Relaxed point defects in Sc2TeS2 (Immm)

Each is one defect in a periodic cell, named by the atoms that it adds and removes. Nearby atoms may have rearranged, and its site needn't be the most stable one. Unless it was free, the lattice is the bulk crystal's, which may come from another functional.

One interstitial Li atom (LiS38Sc38Te19, charge +1), relaxed in r2SCAN+rVV10:
96
Lattice="9.7488 -7.6192 6.2654 1.9498 -12.6986 -6.2654 7.7991 0 -12.5309" pbc="T T T"
Sc 9.754 -12.701 -16.646
S 9.741 -10.163 -16.368
S 7.804 -12.699 -14.96
S 11.697 -12.7 -14.972
Sc 7.799 -10.156 -14.676
Sc 11.699 -10.159 -14.683
Te 13.651 -15.229 -12.531
Te 9.738 -10.152 -12.542
Te 13.646 -10.158 -12.531
Te 9.739 -5.089 -12.529
Sc 11.698 -15.244 -10.386
Sc 15.602 -15.233 -10.396
Sc 7.787 -10.16 -10.392
Sc 11.663 -10.158 -10.42
Sc 7.806 -5.077 -10.375
Sc 11.693 -5.073 -10.397
S 15.595 -17.774 -10.1
S 7.801 -12.7 -10.089
S 11.693 -12.7 -10.103
S 15.607 -12.696 -10.102
S 7.793 -7.616 -10.099
S 11.691 -7.617 -10.107
S 7.804 -2.542 -10.084
S 9.757 -15.237 -8.693
S 13.651 -15.244 -8.698
S 17.539 -15.235 -8.7
S 5.847 -10.163 -8.702
S 9.744 -10.159 -8.713
S 13.642 -10.159 -8.737
S 5.857 -5.084 -8.688
S 9.754 -5.085 -8.696
S 13.647 -5.073 -8.703
Sc 13.649 -12.734 -8.457
Sc 13.648 -7.582 -8.462
Sc 13.644 -17.786 -8.402
Sc 5.854 -12.703 -8.399
Sc 9.744 -12.699 -8.415
Sc 17.559 -12.698 -8.416
Sc 5.854 -7.628 -8.398
Sc 9.742 -7.624 -8.421
Sc 5.884 -2.543 -8.377
Sc 9.761 -2.541 -8.405
Te 11.7 -17.783 -6.264
Te 15.595 -17.786 -6.266
Te 3.89 -12.695 -6.266
Te 7.809 -12.705 -6.264
Te 11.729 -12.575 -6.264
Te 15.569 -12.569 -6.263
Li 13.658 -10.162 -6.266
Te 11.728 -7.747 -6.269
Te 15.568 -7.746 -6.268
Te 3.898 -7.633 -6.265
Te 7.81 -7.616 -6.266
Te 7.809 -2.555 -6.254
Te 3.904 -2.539 -6.265
Sc 9.752 -17.771 -4.128
Sc 13.646 -17.789 -4.12
Sc 5.845 -12.696 -4.13
Sc 9.742 -12.695 -4.114
Sc 13.649 -12.738 -4.069
Sc 1.947 -7.62 -4.123
Sc 5.844 -7.616 -4.127
Sc 9.738 -7.622 -4.115
Sc 13.647 -7.585 -4.076
Sc 5.849 -2.541 -4.112
S 5.852 -15.236 -3.829
S 9.757 -15.233 -3.833
S 13.65 -15.247 -3.828
S 5.85 -10.157 -3.833
S 9.753 -10.159 -3.821
S 13.655 -10.161 -3.795
S 1.954 -5.08 -3.825
S 5.853 -5.078 -3.823
S 9.757 -5.085 -3.832
S 11.691 -17.786 -2.431
S 7.796 -12.695 -2.443
S 11.692 -12.703 -2.425
S 3.895 -7.623 -2.442
S 7.796 -7.62 -2.441
S 11.69 -7.623 -2.43
S 3.9 -2.543 -2.431
Sc 7.801 -15.23 -2.145
Sc 11.696 -15.248 -2.136
Sc 7.792 -10.158 -2.147
Sc 11.679 -10.164 -2.118
Sc 3.905 -5.084 -2.138
Sc 7.801 -5.081 -2.141
Te 9.747 -15.237 -0.002
Te 9.751 -10.16 0.001
Te 5.85 -5.076 0.002
Sc 7.82 -10.156 2.118
Sc 11.709 -10.162 2.148
S 7.807 -7.616 2.426
S 11.703 -7.624 2.444
S 9.747 -10.161 3.821
Sc 9.757 -7.624 4.115
